Relaxed surfaces of AlIn2GaSb4 (I-4)

Miller indices refer to the conventional cell with roughly a = 6.4 Å, c = 12.6 Å. A slab's termination, or an adsorbate's site, needn't be the most stable one. Unless it was free, the lattice is the bulk crystal's, which may come from another functional.

A (110) slab (3 Al, 3 Ga, 6 In and 12 Sb atoms), relaxed in r2SCAN with the first 8 atoms held:
24
Lattice="7.7627 0 0 -2.5558 7.3298 0 0 0 25.7755" pbc="T T F"
Sb 5.252 4.655 11.665
Al 0 0 11.769
In 2.603 3.665 11.769
Sb 2.54 0.838 11.872
Sb 6.41 0.834 13.923
Ga 3.881 0 14.017
In -1.278 3.665 14.017
Sb 1.371 4.667 14.11
Sb 2.793 0.897 6.912
Sb 5.311 4.349 7.113
Al 2.949 3.368 7.823
In -2.179 7.08 7.771
In 3.829 0.049 9.441
Sb 1.219 4.531 9.441
Ga 6.436 3.693 9.452
Sb 6.488 1.026 9.645
Sb 2.605 1.021 16.127
In 7.714 0.041 16.341
Al 2.553 3.697 16.338
Sb 5.108 4.531 16.347
Ga -0.932 3.375 17.956
In 1.711 7.076 17.992
Sb 1.408 4.355 18.68
Sb 6.674 0.914 18.859

A (100) slab (4 Al, 4 Ga, 8 In and 16 Sb atoms), relaxed in r2SCAN:
32
Lattice="6.3576 0 0 0 12.6569 0 0 0 27.0694" pbc="T T F"
Sb 2.099 0.814 7.125
Sb 4.241 11.49 7.266
In 0.991 7.46 8.725
Al 0.014 12.554 8.684
In 2.847 2.616 9.126
Ga 3.426 9.909 9.191
Sb 4.662 7.795 10.195
Sb 1.509 4.797 10.321
Sb 5.093 1.554 10.402
Sb 1.357 10.962 10.378
Al 3.181 6.24 11.872
In 3.18 12.615 11.882
Ga 0.105 3.213 11.961
In 6.189 9.304 12.071
Sb 4.832 4.734 13.373
Sb 1.458 1.501 13.526
Sb 1.72 7.829 13.543
Sb 4.704 11.062 13.696
In 3.347 2.976 14.998
Ga 3.074 9.541 15.108
In 6.356 6.286 15.188
Al 6.356 12.568 15.198
Sb 1.822 4.634 16.691
Sb 4.444 7.883 16.668
Sb 1.669 11.126 16.748
Sb 4.874 1.466 16.875
Ga 6.11 3.581 17.879
In 0.332 8.945 17.943
In 2.188 1.132 18.344
Al 3.165 6.225 18.385
Sb 5.295 5.161 19.803
Sb 1.08 7.142 19.944

A (102) slab (5 Al, 5 Ga, 10 In and 20 Sb atoms), relaxed in r2SCAN with the first 8 atoms held:
40
Lattice="6.3576 0 0 0 17.9408 0 0 0 23.5067" pbc="T T F"
Sb 1.596 6.783 11.655
Sb 1.729 2.199 11.763
In 0 4.444 11.756
Al 0 8.929 11.756
Sb 1.45 11.179 11.753
Ga 0 13.414 11.756
In 0 17.9 11.756
Sb 1.582 15.556 11.851
Sb 1.762 11.336 6.904
Sb 1.948 6.701 7.034
Sb 1.646 15.689 6.988
Sb 1.803 2.065 7.116
In 0.457 4.438 7.805
In 0.468 8.985 7.753
Al 0.471 13.464 7.798
Ga 0.444 17.872 7.843
Sb 4.73 0.059 9.444
Al 3.128 2.213 9.446
Ga 3.125 6.7 9.436
In 3.111 11.183 9.422
In 3.118 15.661 9.439
Sb 4.594 4.461 9.518
Sb 4.858 13.422 9.548
Sb 4.721 8.845 9.614
Sb 4.727 13.501 13.892
Sb 4.856 8.914 13.972
Sb 4.595 17.894 13.991
Ga 3.131 2.188 14.06
Sb 4.725 4.335 14.069
In 3.118 6.672 14.076
In 3.117 11.164 14.083
Al 3.116 15.647 14.083
Al 0.452 4.461 15.667
Ga 0.458 8.882 15.719
In 0.474 13.356 15.745
In 0.457 17.919 15.711
Sb 1.843 2.33 16.4
Sb 1.637 6.672 16.519
Sb 1.925 15.645 16.49
Sb 1.751 10.999 16.596

A (101) slab (6 Al, 6 Ga, 12 In and 24 Sb atoms), relaxed in r2SCAN with the first 22 atoms held:
48
Lattice="6.3576 0 0 0 14.1639 0 0 0 31.3835" pbc="T T F"
In 3.179 2.828 12.133
In 0 9.91 12.133
Sb 4.907 0.7 12.851
Sb 1.729 7.782 12.851
In 0 5.655 13.553
In 3.179 12.737 13.553
Sb 1.582 3.462 14.386
Sb 4.761 10.544 14.386
Ga 0 1.401 14.974
Ga 3.179 8.483 14.974
Sb 4.629 6.362 15.679
Sb 1.45 13.444 15.679
Al 3.179 4.228 16.394
Al 0 11.31 16.394
Sb 4.775 2.161 16.978
Sb 1.596 9.242 16.978
In 0 7.056 17.814
In 3.179 14.138 17.814
Sb 1.729 4.929 18.532
Sb 4.907 12.01 18.532
In 0 2.801 19.235
In 3.179 9.883 19.235
In 5.792 7.307 7.234
Sb 4.207 4.301 7.442
Sb 4.959 13.425 8.43
In 3.552 1.731 8.512
Sb 2.035 6.003 8.52
Ga 6.305 4.409 9.319
Ga 3.63 11.533 9.721
Sb 4.815 9.156 9.813
Sb 1.266 2.173 10.052
Al 3.211 7.153 10.695
Al 6.29 14.121 10.663
Sb 1.59 12.101 11.288
Sb 4.775 5.085 11.379
Sb 1.621 0.577 20
Sb 4.751 7.68 20.078
Ga 3.076 5.678 20.737
Ga 0.042 12.725 20.657
Sb 4.429 3.459 21.32
Sb 1.656 10.672 21.538
Al 0.343 8.333 21.767
Al 3.086 1.227 22.13
In 0.351 3.881 22.895
In 4.589 10.691 22.886
Sb 5.197 13.771 22.855
Sb 1.745 6.375 22.966
Sb 1.016 1.325 23.962
